Relaxed structures from a DFT study of a regular C-C bond near the interface of SiO2 on the polar faces of 4H-SiC (model 4)

They can include metastable forms and reference structures, such as a clean host or a free molecule. Learned potentials proposed many of the starting structures, and made any amorphous part.

A periodic cell (C92H8O62Si118, charge -1, net moment 1 μB), relaxed in r2SCAN:
280
Lattice="11.0972 0 0 -0.4268 11.089 0 -0.2095 -0.4619 25.8273" pbc="T T T"
C 8.883 4.118 0.643
C 10.213 9.211 0.551
C 1.644 0.391 0.709
C 9.737 1.121 0.716
C 6.711 1.915 0.687
C 0.761 3.327 0.709
C 7.175 9.961 0.681
C 4.179 10.663 0.739
C 3.767 2.572 0.827
C 5.92 4.713 0.81
C 2.945 5.531 0.776
C -0.044 6.276 0.758
C 8.044 7.029 0.787
C 5.069 7.734 0.823
C 2.182 8.558 0.763
Si 6.314 0.149 1.258
Si 0.35 1.605 1.346
Si 8.449 2.369 1.3
Si 10.593 4.567 1.343
Si 1.679 6.785 1.306
Si 9.768 7.517 1.309
Si 0.804 9.744 1.312
Si 8.919 10.456 1.258
Si 3.348 0.839 1.377
Si 2.478 3.815 1.358
Si 7.626 5.302 1.374
Si 4.643 6.004 1.365
Si 6.769 8.236 1.382
Si 5.444 3.054 1.518
Si 3.841 8.969 1.515
C 6.348 0.127 3.194
C 0.363 1.597 3.232
C 8.47 2.348 3.21
C 10.602 4.556 3.234
C 1.662 6.788 3.219
C 9.764 7.522 3.214
C 0.795 9.724 3.213
C 8.911 10.459 3.179
C 3.354 0.845 3.264
C 5.476 3.059 3.348
C 2.489 3.811 3.254
C 7.624 5.293 3.261
C 4.655 6.016 3.263
C 6.775 8.254 3.263
C 3.809 8.985 3.346
Si 9.749 1.103 3.842
Si 7.201 9.984 3.849
Si 1.642 0.361 3.87
Si 6.778 1.832 3.889
Si 3.759 2.572 3.915
Si 0.782 3.323 3.873
Si 8.902 4.06 3.876
Si 5.924 4.797 3.915
Si 2.931 5.54 3.87
Si -0.054 6.289 3.851
Si 8.061 7.023 3.875
Si 5.084 7.742 3.918
Si 2.075 8.496 3.887
Si 10.183 9.237 3.851
Si 4.228 10.725 3.899
C 9.75 1.102 5.736
C -0.059 6.282 5.74
C 10.182 9.241 5.739
C 7.198 9.983 5.743
C 1.645 0.364 5.754
C 6.777 1.836 5.772
C 3.773 2.576 5.783
C 0.785 3.318 5.754
C 8.903 4.055 5.759
C 5.923 4.799 5.784
C 2.928 5.541 5.753
C 8.054 7.019 5.758
C 5.072 7.754 5.786
C 2.07 8.5 5.764
C 4.221 10.723 5.776
Si 8.054 0.607 6.405
Si 5.067 1.351 6.423
Si 2.066 2.094 6.405
Si 10.178 2.822 6.4
Si 7.203 3.562 6.415
Si 4.208 4.305 6.401
Si 1.218 5.045 6.382
Si 9.332 5.782 6.39
Si 6.346 6.524 6.413
Si 3.356 7.263 6.4
Si 0.362 8.007 6.39
Si 8.474 8.749 6.385
Si 5.497 9.487 6.412
Si 2.506 10.227 6.399
Si 10.605 10.966 6.385
C -0.063 -0.116 8.272
C 8.051 0.607 8.293
C 5.068 1.347 8.31
C 2.072 2.103 8.287
C 10.177 2.82 8.298
C 7.202 3.563 8.304
C 4.212 4.301 8.275
C 1.217 5.043 8.263
C 9.325 5.78 8.277
C 6.334 6.527 8.288
C 3.354 7.261 8.283
C 0.36 8.007 8.279
C 8.469 8.75 8.273
C 5.493 9.488 8.308
C 2.505 10.227 8.285
Si 1.649 0.38 8.901
Si 9.747 1.094 8.942
Si 6.777 1.838 8.949
Si 3.788 2.584 8.929
Si 0.784 3.329 8.925
Si 8.908 4.058 8.943
Si 5.913 4.797 8.922
Si 2.929 5.522 8.897
Si -0.061 6.269 8.894
Si 8.039 7.018 8.897
Si 5.056 7.761 8.931
Si 2.078 8.497 8.905
Si 10.174 9.253 8.897
Si 7.203 9.981 8.943
Si 4.208 10.713 8.953
C 1.654 0.39 10.763
C 9.741 1.089 10.84
C 6.784 1.835 10.822
C 3.804 2.582 10.799
C 0.779 3.335 10.812
C 8.911 4.065 10.84
C 5.909 4.8 10.784
C 2.929 5.505 10.761
C -0.057 6.269 10.763
C 8.035 7.021 10.758
C 5.048 7.765 10.821
C 2.076 8.492 10.778
C 10.178 9.258 10.768
C 7.2 9.982 10.84
C 4.201 10.708 10.856
Si 9.757 7.516 11.331
Si 0.355 1.599 11.419
Si 2.511 3.771 11.434
Si 7.606 5.297 11.43
Si 4.624 6.018 11.408
Si 1.664 6.743 11.369
Si 6.77 8.255 11.438
Si 0.801 9.752 11.363
Si 6.346 0.133 11.489
Si 3.355 0.89 11.453
Si 8.478 2.344 11.505
Si 5.518 3.075 11.507
Si 10.614 4.581 11.5
Si 3.755 8.98 11.494
Si 8.905 10.447 11.518
C 9.764 7.521 13.144
C 1.707 6.678 13.211
C 0.822 9.769 13.202
C 0.341 1.59 13.275
C 5.663 3.116 13.299
C 2.52 3.638 13.334
C 7.616 5.346 13.303
C 4.608 6.018 13.276
C 6.777 8.254 13.328
C 6.348 0.147 13.385
C 3.307 0.994 13.365
C 8.535 2.349 13.422
C 10.619 4.62 13.499
C 3.733 8.992 13.466
C 8.912 10.408 13.542
Si 8.121 7.045 13.826
Si 1.623 0.375 13.878
C 3.294 2.436 13.914
Si 5.886 4.783 13.881
Si 2.942 5.416 13.879
Si 0.002 6.475 13.936
Si 5.082 7.707 13.934
Si 1.901 8.416 13.935
Si 10.342 9.097 13.946
Si 9.785 1.095 14.005
Si 6.791 1.908 13.99
Si 0.785 3.285 13.97
Si 8.857 4.13 14.015
Si 4.176 10.795 13.977
Si 7.121 9.953 14.059
H 3.579 2.535 14.955
C 0.376 8.008 15.162
O 8.445 7.015 15.447
O 1.461 0.422 15.53
O 5.703 4.926 15.521
O 2.828 5.398 15.516
O 6.978 1.914 15.64
O 0.795 3.024 15.62
O 8.607 4.37 15.649
O 5.35 7.522 15.558
O 4.234 10.703 15.625
O 10.031 1.163 15.651
O 6.751 9.871 15.694
Si 0.437 1.526 16.175
H 0.381 8.06 16.244
Si 8.455 5.766 16.486
Si 5.62 6.217 16.501
Si 5.437 10.231 16.608
Si 2.907 5.489 17.117
Si 6.735 1.853 17.221
O 7.052 6.054 17.31
O 9.783 5.752 17.407
O 1.456 6.108 17.537
O 4.314 6.254 17.478
O 6.243 0.368 17.586
O 5.534 2.876 17.573
O 0.559 1.46 17.769
O 4.855 9.203 17.753
O 3.186 4.107 17.921
O 8.017 2.031 18.223
Si -0.017 6.214 18.225
Si 4.478 3.435 18.646
O -0.346 7.768 18.584
Si 0.238 0.884 19.232
O 10.495 10.389 19.158
Si 4.579 9.622 19.303
O 3.93 -0.268 19.47
O 3.776 2.284 19.496
O 0.056 5.245 19.548
Si -0.016 8.958 19.623
O 5.395 4.319 19.68
O 10.118 1.784 19.831
Si 8.498 1.974 19.779
O 1.586 9.015 19.763
O 5.958 9.994 20.004
O 1.589 0.951 20.127
Si 3.209 0.975 20.195
O 2.263 6.472 20.237
O 4.033 8.369 20.188
O 7.924 3.38 20.401
Si 2.534 8.027 20.622
O 7.953 0.763 20.732
Si 1.093 5.458 20.751
Si 6.439 3.891 20.854
O 8.255 9.274 20.938
O 10.583 8.495 21.099
Si 7.065 10.346 21.08
O 1.819 4.158 21.401
O 5.804 2.602 21.595
O 8.58 6.75 21.727
O 3.644 1.083 21.766
Si 9.157 8.262 21.799
O 6.542 5.141 21.875
O 0.401 6.178 22.03
O 2.151 8.216 22.204
Si 4.573 2.163 22.521
O 6.552 10.074 22.601
Si 7.491 6.105 22.747
Si 2.446 4.375 22.9
O 3.788 3.513 22.96
Si 1.393 7.028 23.026
O 2.617 5.955 23.302
O 6.636 7.378 23.373
O 9.185 8.566 23.407
Si 6.248 8.947 23.732
O 5.205 1.54 23.886
O 8.24 5.174 23.888
O 4.64 9.033 23.947
O 7.653 2.548 24.047
O 2.969 -0.346 24.142
O 1.001 1.435 24.108
O 10.119 3.249 24.092
O 1.466 3.933 24.081
O -0.02 10.064 24.073
O 0.331 7.471 24.169
Si 10.375 8.683 24.515
Si 8.652 3.729 24.579
Si 1.474 0.006 24.682
Si 0.473 2.847 24.692
Si 6.271 2.275 24.863
Si 3.467 9.625 24.877
O 7.039 9.466 25.052
O 5.743 3.837 25.216
O 2.453 8.328 25.199
H 9.534 0.67 25.444
H 2.773 5.079 25.514
H -0.256 5.797 25.491
H 7.795 6.568 25.524
H 3.623 2.123 25.561
H 4.8 7.277 25.558

A periodic cell (C92H8O62Si118, charge +1, net moment 1 μB), relaxed in r2SCAN:
280
Lattice="11.0972 0 0 -0.4268 11.089 0 -0.2095 -0.4619 25.8273" pbc="T T T"
C 8.882 4.12 0.64
C 10.212 9.212 0.55
C 1.643 0.392 0.706
C 9.736 1.122 0.714
C 6.71 1.917 0.686
C 0.759 3.328 0.707
C 7.175 9.961 0.674
C 4.18 10.665 0.738
C 3.766 2.574 0.825
C 5.92 4.712 0.803
C 2.945 5.532 0.774
C -0.046 6.277 0.756
C 8.044 7.031 0.785
C 5.069 7.734 0.822
C 2.183 8.56 0.757
Si 6.313 0.154 1.251
Si 0.349 1.608 1.339
Si 8.448 2.373 1.292
Si 2.474 3.816 1.35
Si 10.59 4.568 1.336
Si 1.676 6.788 1.298
Si 9.768 7.521 1.303
Si 0.8 9.748 1.305
Si 8.919 10.459 1.252
Si 3.345 0.841 1.37
Si 7.627 5.304 1.367
Si 4.641 6.007 1.359
Si 6.768 8.239 1.376
Si 5.442 3.055 1.512
Si 3.841 8.973 1.51
C 6.351 0.127 3.193
C 0.364 1.597 3.231
C 8.472 2.348 3.209
C 10.603 4.556 3.233
C 1.662 6.789 3.215
C 9.765 7.523 3.214
C 0.796 9.724 3.211
C 8.913 10.46 3.179
C 3.355 0.845 3.262
C 5.477 3.058 3.347
C 2.49 3.812 3.252
C 7.625 5.293 3.259
C 4.656 6.016 3.261
C 6.777 8.256 3.262
C 3.811 8.985 3.345
Si 9.752 1.102 3.838
Si -0.052 6.289 3.844
Si 10.185 9.236 3.846
Si 7.205 9.983 3.846
Si 1.644 0.36 3.863
Si 6.782 1.831 3.882
Si 3.761 2.571 3.908
Si 0.784 3.322 3.866
Si 8.905 4.059 3.87
Si 5.927 4.795 3.909
Si 2.933 5.539 3.862
Si 8.064 7.022 3.87
Si 5.088 7.74 3.912
Si 2.077 8.496 3.881
Si 4.231 10.725 3.892
C 9.751 1.103 5.741
C 2.93 5.543 5.75
C -0.058 6.284 5.74
C 10.183 9.243 5.741
C 7.201 9.985 5.747
C 1.645 0.365 5.753
C 6.78 1.837 5.773
C 3.775 2.577 5.783
C 0.785 3.32 5.753
C 8.905 4.056 5.76
C 5.926 4.799 5.784
C 8.056 7.02 5.76
C 5.075 7.754 5.785
C 2.072 8.502 5.763
C 4.224 10.724 5.775
Si 8.057 0.608 6.405
Si 5.072 1.35 6.414
Si 2.066 2.093 6.395
Si 10.182 2.822 6.397
Si 7.207 3.562 6.41
Si 4.211 4.306 6.392
Si 1.22 5.046 6.376
Si 9.335 5.782 6.386
Si 6.35 6.522 6.41
Si 3.359 7.265 6.393
Si 0.364 8.007 6.386
Si 8.478 8.748 6.385
Si 5.502 9.486 6.407
Si 2.509 10.228 6.392
Si 10.608 10.965 6.383
C -0.061 -0.115 8.278
C 8.052 0.611 8.304
C 5.072 1.348 8.308
C 2.07 2.104 8.281
C 10.182 2.822 8.302
C 7.206 3.564 8.308
C 4.214 4.303 8.272
C 1.22 5.047 8.262
C 9.328 5.782 8.278
C 6.335 6.524 8.294
C 3.357 7.265 8.28
C 0.362 8.01 8.281
C 8.472 8.749 8.28
C 5.498 9.488 8.307
C 2.509 10.231 8.284
Si 1.652 0.383 8.898
Si 9.751 1.098 8.944
Si 6.776 1.844 8.947
Si 3.783 2.584 8.902
Si 0.789 3.336 8.921
Si 8.914 4.062 8.94
Si 5.913 4.794 8.916
Si 2.93 5.531 8.887
Si -0.061 6.273 8.892
Si 8.04 7.018 8.898
Si 5.058 7.764 8.926
Si 2.079 8.503 8.9
Si 10.177 9.255 8.901
Si 7.205 9.982 8.943
Si 4.211 10.713 8.944
C 1.66 0.394 10.768
C 6.779 1.844 10.843
C 3.789 2.577 10.772
C 0.79 3.342 10.817
C 8.92 4.065 10.844
C 5.908 4.786 10.798
C 2.936 5.514 10.752
C -0.053 6.27 10.765
C 8.035 7.014 10.766
C 5.055 7.765 10.819
C 2.08 8.496 10.777
C 10.183 9.258 10.78
C 7.208 9.981 10.845
C 9.746 1.093 10.85
C 4.211 10.705 10.85
Si 9.758 7.516 11.341
Si 3.364 0.883 11.444
Si 0.364 1.61 11.423
Si 2.52 3.79 11.424
Si 7.607 5.29 11.427
Si 4.621 6.028 11.406
Si 1.663 6.752 11.365
Si 6.772 8.255 11.443
Si 0.808 9.759 11.371
Si 6.349 0.122 11.492
Si 8.481 2.348 11.501
Si 5.466 3.061 11.454
Si 10.623 4.585 11.506
Si 3.758 8.978 11.494
Si 8.911 10.45 11.53
C 1.7 6.698 13.205
C 9.752 7.511 13.158
C 0.85 9.805 13.212
C 0.352 1.614 13.278
C 2.634 3.67 13.324
C 7.569 5.275 13.307
C 4.602 6.03 13.274
C 6.78 8.245 13.331
C 6.348 0.123 13.389
C 3.402 1.032 13.36
C 8.465 2.359 13.421
C 5.313 3.013 13.369
C 10.651 4.609 13.51
C 3.737 8.977 13.467
C 8.919 10.418 13.555
C 3.78 2.576 13.794
Si 8.102 7.013 13.839
Si 1.67 0.422 13.886
Si 5.816 4.774 13.911
Si 2.935 5.461 13.89
Si 5.091 7.705 13.948
Si 1.906 8.425 13.946
Si 9.783 1.11 14.02
Si 6.735 1.86 14.025
Si 0.864 3.286 13.979
Si 8.866 4.112 14.038
Si 0.007 6.478 13.953
Si 10.355 9.103 13.959
Si 4.19 10.756 13.99
Si 7.136 9.937 14.081
H 3.763 2.591 14.887
C 0.387 8.014 15.167
O 8.429 6.974 15.448
O 1.495 0.449 15.53
O 5.645 4.893 15.537
O 2.808 5.436 15.518
O 10.056 1.218 15.649
O 6.921 1.92 15.649
O 0.889 3.023 15.62
O 5.365 7.494 15.559
O 4.243 10.679 15.629
O 8.597 4.345 15.657
O 6.753 9.857 15.702
Si 0.471 1.543 16.196
H 0.389 8.069 16.249
Si 8.446 5.739 16.509
Si 5.596 6.198 16.526
Si 5.439 10.21 16.633
Si 2.88 5.495 17.132
Si 6.709 1.851 17.251
O 7.032 6.013 17.309
O 9.774 5.734 17.411
O 1.427 6.105 17.535
O 4.289 6.263 17.485
O 6.249 0.354 17.591
O 5.493 2.856 17.576
O 0.573 1.463 17.78
O 4.853 9.186 17.765
O 3.17 4.104 17.907
O 8.002 2.047 18.219
Si -0.037 6.211 18.247
O -0.371 7.767 18.577
Si 4.447 3.429 18.662
O 10.482 10.388 19.145
Si 0.229 0.878 19.244
Si 4.565 9.613 19.319
O 3.921 -0.269 19.461
O 3.734 2.283 19.503
O 0.036 5.238 19.56
Si -0.03 8.957 19.619
O 5.379 4.313 19.675
O 10.108 1.789 19.818
Si 8.488 1.981 19.783
O 1.573 9.008 19.75
O 5.946 9.992 20.01
O 1.574 0.932 20.145
Si 3.193 0.962 20.204
O 2.239 6.467 20.233
O 4.017 8.359 20.193
O 7.911 3.386 20.396
Si 2.515 8.022 20.621
O 7.941 0.765 20.722
Si 1.077 5.451 20.763
Si 6.425 3.891 20.855
O 8.249 9.278 20.935
O 10.574 8.489 21.093
Si 7.059 10.348 21.08
O 1.81 4.153 21.406
O 5.793 2.597 21.589
O 8.566 6.749 21.719
O 3.641 1.07 21.771
Si 9.147 8.259 21.793
O 6.526 5.14 21.877
O 0.387 6.171 22.041
O 2.133 8.216 22.202
Si 4.566 2.157 22.519
O 6.551 10.079 22.604
Si 7.48 6.106 22.742
Si 2.446 4.374 22.901
O 3.783 3.506 22.963
Si 1.385 7.023 23.026
O 2.615 5.956 23.301
O 6.633 7.379 23.378
O 9.181 8.56 23.404
Si 6.248 8.947 23.726
O 5.201 1.537 23.887
O 8.231 5.177 23.887
O 7.653 2.547 24.046
O 4.641 9.031 23.951
O 2.967 -0.344 24.141
O 0.996 1.437 24.106
O 10.119 3.256 24.09
O 1.471 3.938 24.091
O -0.026 10.064 24.073
O 0.333 7.47 24.179
Si 10.372 8.68 24.505
Si 8.649 3.734 24.568
Si 1.47 0.007 24.672
Si 0.472 2.851 24.684
Si 6.269 2.275 24.853
Si 3.466 9.627 24.869
O 7.039 9.469 25.052
O 5.742 3.837 25.218
O 2.452 8.33 25.202
H 9.533 0.671 25.441
H 2.772 5.081 25.51
H -0.258 5.799 25.488
H 7.797 6.567 25.521
H 3.623 2.124 25.558
H 4.801 7.279 25.556

A periodic cell (C92H8O62Si118, charge +2), relaxed in r2SCAN:
280
Lattice="11.0972 0 0 -0.4268 11.089 0 -0.2095 -0.4619 25.8273" pbc="T T T"
C 10.213 9.212 0.547
C 8.881 4.122 0.637
C 1.643 0.392 0.702
C 9.736 1.125 0.709
C 6.71 1.919 0.683
C 0.757 3.329 0.705
C 2.186 8.562 0.75
C 7.176 9.961 0.662
C 4.181 10.667 0.734
C 3.765 2.576 0.821
C 5.92 4.711 0.795
C 2.946 5.534 0.77
C -0.046 6.278 0.752
C 8.044 7.033 0.78
C 5.068 7.735 0.818
Si 6.311 0.16 1.248
Si 8.919 10.463 1.247
Si 0.348 1.611 1.335
Si 8.447 2.377 1.288
Si 2.47 3.819 1.345
Si 10.588 4.569 1.332
Si 1.674 6.791 1.294
Si 9.767 7.525 1.3
Si 0.796 9.753 1.302
Si 3.343 0.844 1.366
Si 7.627 5.308 1.363
Si 4.639 6.01 1.356
Si 6.766 8.242 1.372
Si 5.439 3.056 1.508
Si 3.841 8.98 1.508
C 6.352 0.128 3.189
C 0.364 1.597 3.228
C 8.472 2.349 3.206
C 2.49 3.812 3.248
C 10.602 4.557 3.23
C 1.662 6.791 3.211
C 9.765 7.523 3.211
C 0.796 9.725 3.208
C 8.913 10.461 3.175
C 3.356 0.846 3.259
C 5.477 3.059 3.344
C 7.624 5.295 3.255
C 4.657 6.017 3.258
C 6.777 8.257 3.258
C 3.811 8.986 3.342
Si 9.753 1.102 3.837
Si -0.051 6.288 3.843
Si 10.187 9.235 3.844
Si 7.207 9.983 3.845
Si 1.645 0.36 3.862
Si 6.785 1.831 3.88
Si 3.762 2.571 3.907
Si 0.785 3.322 3.865
Si 8.907 4.058 3.868
Si 5.928 4.794 3.908
Si 2.934 5.538 3.859
Si 8.065 7.021 3.868
Si 5.09 7.739 3.91
Si 2.079 8.495 3.88
Si 4.233 10.725 3.891
C 9.751 1.104 5.739
C 2.929 5.544 5.747
C -0.058 6.285 5.738
C 10.183 9.244 5.739
C 7.201 9.986 5.745
C 1.645 0.366 5.752
C 6.78 1.838 5.771
C 3.775 2.578 5.781
C 0.785 3.321 5.752
C 8.904 4.057 5.757
C 5.925 4.8 5.782
C 8.055 7.021 5.758
C 5.075 7.755 5.783
C 2.072 8.503 5.762
C 4.224 10.725 5.773
Si 8.057 0.608 6.405
Si 5.073 1.351 6.414
Si 2.067 2.094 6.395
Si 10.182 2.822 6.396
Si 7.207 3.562 6.41
Si 4.211 4.306 6.391
Si 1.221 5.046 6.375
Si 9.336 5.782 6.385
Si 6.351 6.522 6.41
Si 3.36 7.265 6.393
Si 0.365 8.008 6.385
Si 8.479 8.748 6.384
Si 5.503 9.486 6.407
Si 2.51 10.228 6.392
Si 10.608 10.966 6.382
C -0.062 -0.113 8.277
C 8.052 0.612 8.303
C 5.071 1.349 8.308
C 2.069 2.106 8.28
C 10.181 2.824 8.301
C 7.206 3.566 8.307
C 4.213 4.305 8.271
C 1.219 5.048 8.261
C 9.327 5.783 8.277
C 6.335 6.525 8.293
C 3.356 7.267 8.28
C 0.362 8.012 8.28
C 8.472 8.751 8.28
C 5.498 9.489 8.307
C 2.508 10.232 8.283
Si 1.651 0.385 8.899
Si 9.749 1.1 8.945
Si 6.775 1.846 8.948
Si 3.781 2.587 8.903
Si 0.787 3.338 8.922
Si 8.912 4.065 8.941
Si 5.911 4.796 8.917
Si 2.928 5.533 8.888
Si -0.062 6.276 8.893
Si 8.039 7.02 8.899
Si 5.056 7.766 8.927
Si 2.077 8.505 8.901
Si 10.176 9.257 8.902
Si 7.204 9.984 8.944
Si 4.21 10.715 8.945
C 1.66 0.394 10.768
C 6.779 1.845 10.843
C 3.789 2.577 10.772
C 0.789 3.343 10.817
C 8.921 4.066 10.845
C 5.907 4.787 10.798
C 2.936 5.514 10.753
C -0.053 6.271 10.766
C 8.035 7.015 10.767
C 5.055 7.766 10.82
C 2.08 8.497 10.777
C 10.183 9.259 10.78
C 7.208 9.982 10.846
C 9.746 1.093 10.85
C 4.211 10.705 10.851
Si 9.755 7.518 11.345
Si 3.363 0.886 11.447
Si 0.363 1.613 11.426
Si 2.518 3.792 11.428
Si 7.605 5.292 11.43
Si 4.619 6.03 11.411
Si 1.662 6.755 11.369
Si 6.77 8.257 11.447
Si 0.807 9.762 11.375
Si 6.347 0.125 11.496
Si 8.48 2.35 11.505
Si 5.464 3.063 11.457
Si 10.622 4.588 11.512
Si 3.756 8.98 11.499
Si 8.909 10.452 11.535
C 1.701 6.698 13.207
C 9.753 7.512 13.16
C 0.851 9.806 13.214
C 0.353 1.615 13.278
C 2.635 3.669 13.325
C 7.567 5.275 13.308
C 4.601 6.029 13.276
C 6.78 8.245 13.332
C 6.348 0.125 13.389
C 3.403 1.033 13.361
C 8.466 2.36 13.421
C 5.312 3.013 13.37
C 10.65 4.609 13.512
C 3.737 8.977 13.468
C 8.918 10.419 13.555
C 3.783 2.573 13.797
Si 8.104 7.011 13.846
Si 1.672 0.422 13.893
Si 5.817 4.772 13.92
Si 2.936 5.458 13.899
Si 9.786 1.109 14.026
Si 6.739 1.859 14.033
Si 0.867 3.284 13.986
Si 8.867 4.111 14.045
Si 0.009 6.477 13.961
Si 5.094 7.701 13.955
Si 1.907 8.422 13.953
Si 10.36 9.1 13.966
Si 4.192 10.753 13.998
Si 7.137 9.935 14.089
H 3.765 2.589 14.89
C 0.39 8.011 15.172
O 1.494 0.449 15.533
O 5.642 4.892 15.54
O 2.806 5.435 15.521
O 8.432 6.971 15.452
O 0.889 3.021 15.623
O 5.368 7.491 15.562
O 4.245 10.678 15.633
O 10.058 1.218 15.652
O 6.923 1.919 15.652
O 8.592 4.343 15.659
O 6.751 9.856 15.704
Si 0.472 1.543 16.207
H 0.392 8.065 16.254
Si 8.446 5.736 16.517
Si 5.595 6.196 16.535
Si 5.439 10.21 16.642
Si 2.877 5.492 17.14
Si 6.71 1.853 17.258
O 7.031 6.01 17.313
O 9.777 5.728 17.409
O 1.424 6.103 17.536
O 4.286 6.263 17.488
O 6.252 0.354 17.594
O 5.491 2.856 17.573
O 0.574 1.463 17.787
O 4.85 9.183 17.765
O 3.17 4.1 17.908
O 8.006 2.051 18.218
Si -0.038 6.207 18.253
O -0.375 7.762 18.578
Si 4.446 3.423 18.664
O 10.483 10.384 19.144
Si 0.229 0.874 19.252
Si 4.565 9.605 19.324
O 3.924 -0.276 19.468
O 3.735 2.276 19.501
O 0.033 5.23 19.561
Si -0.03 8.953 19.619
O 5.378 4.309 19.675
O 1.574 8.999 19.745
O 10.108 1.785 19.823
Si 8.49 1.983 19.785
O 5.951 9.978 20.006
O 1.574 0.926 20.15
Si 3.193 0.956 20.206
O 2.235 6.459 20.235
O 4.018 8.349 20.194
O 7.913 3.389 20.396
Si 2.514 8.014 20.619
O 7.933 0.768 20.718
Si 1.074 5.442 20.764
Si 6.426 3.89 20.854
O 8.257 9.286 20.937
O 10.578 8.484 21.095
Si 7.06 10.349 21.075
O 1.808 4.146 21.411
O 5.8 2.593 21.588
O 8.561 6.751 21.714
O 3.641 1.069 21.773
Si 9.148 8.258 21.789
O 6.523 5.138 21.878
O 0.382 6.162 22.043
O 2.131 8.211 22.201
Si 4.568 2.157 22.514
O 6.549 10.08 22.6
Si 7.477 6.107 22.736
Si 2.453 4.372 22.899
O 3.794 3.51 22.96
Si 1.383 7.017 23.021
O 2.614 5.954 23.304
O 6.632 7.378 23.381
O 9.179 8.553 23.404
Si 6.248 8.947 23.717
O 5.2 1.537 23.887
O 8.228 5.182 23.888
O 7.656 2.548 24.046
O 4.642 9.028 23.954
O 2.967 -0.34 24.14
O 0.983 1.433 24.104
O 10.123 3.269 24.088
O 1.489 3.929 24.099
O -0.024 10.059 24.071
O 0.337 7.465 24.181
Si 10.374 8.674 24.495
Si 8.65 3.74 24.559
Si 1.467 0.007 24.663
Si 0.473 2.853 24.677
Si 6.27 2.275 24.845
Si 3.467 9.632 24.861
O 7.036 9.476 25.048
O 5.745 3.84 25.216
O 2.45 8.336 25.203
H 9.534 0.673 25.436
H 2.771 5.084 25.506
H -0.257 5.8 25.484
H 7.798 6.567 25.516
H 3.623 2.125 25.554
H 4.8 7.281 25.552
